Relaxed crystal structures

Sn2TeSe (P21/c), relaxed in r2SCAN+rVV10:
{"group": "P2_1/c", "cell": {"a": 6.369, "b": 11.903, "c": 6.368, "beta": 95.52}, "sites": [["Sn", "4e", 0.062, 0.1135, 0.172], ["Sn", "4e", 0.5964, 0.1239, 0.6876], ["Te", "4e", 0.1265, 0.3582, 0.1385], ["Se", "4e", 0.6301, 0.3515, 0.622]]}

PbSnSe2 (P21/c), relaxed in r2SCAN+rVV10:
{"group": "P2_1/c", "cell": {"a": 6.16, "b": 11.808, "c": 6.167, "beta": 92.19}, "sites": [["Sn", "4e", 0.0671, 0.1244, 0.1834], ["Pb", "4e", 0.5852, 0.1181, 0.6925], ["Se", "4e", 0.1079, 0.3523, 0.1321], ["Se", "4e", 0.622, 0.3601, 0.6626]]}

Sn3TeSe2 (P21/c), relaxed in r2SCAN+rVV10:
{"group": "P2_1/c", "cell": {"a": 9.653, "b": 11.761, "c": 6.303, "beta": 102.93}, "sites": [["Sn", "4e", 0.9407, 0.1202, 0.1619], ["Sn", "4e", 0.6229, 0.1226, 0.4924], ["Sn", "4e", 0.2962, 0.1107, 0.8193], ["Se", "4e", 0.9158, 0.3498, 0.0889], ["Se", "4e", 0.5873, 0.3543, 0.4151], ["Te", "4e", 0.2544, 0.3589, 0.7686]]}

SnGeSe2 (P21/c), relaxed in r2SCAN+rVV10:
{"group": "P2_1/c", "cell": {"a": 6.038, "b": 11.265, "c": 6.055, "beta": 97.78}, "sites": [["Sn", "4e", 0.0805, 0.112, 0.1849], ["Ge", "4e", 0.5642, 0.129, 0.6954], ["Se", "4e", 0.138, 0.3553, 0.1401], ["Se", "4e", 0.6192, 0.3488, 0.6218]]}

SnSe (R-3m), relaxed in r2SCAN+rVV10:
{"group": "R-3m", "cell": {"a": 4.049, "c": 24.279}, "sites": [["Sn", "6c", 0, 0, 0.3805], ["Se", "6c", 0, 0, 0.1053]]}

Sn2TeSe (P21), relaxed in r2SCAN+rVV10:
{"group": "P2_1", "cell": {"a": 9.717, "b": 11.899, "c": 6.37, "beta": 103.29}, "sites": [["Sn", "2a", 0.9491, 0.112, 0.9199], ["Sn", "2a", 0.6249, 0.1254, 0.2217], ["Sn", "2a", 0.2704, 0.1233, 0.5446], ["Sn", "2a", 0.9555, 0.3768, 0.3823], ["Sn", "2a", 0.6123, 0.388, 0.7565], ["Sn", "2a", 0.2991, 0.387, 0.092], ["Te", "2a", 0.923, 0.3568, 0.8377], ["Se", "2a", 0.5922, 0.3537, 0.1789], ["Se", "2a", 0.2472, 0.352, 0.497], ["Se", "2a", 0.918, 0.1481, 0.334], ["Te", "2a", 0.5821, 0.1422, 0.6662], ["Te", "2a", 0.26, 0.1416, 0.0085]]}
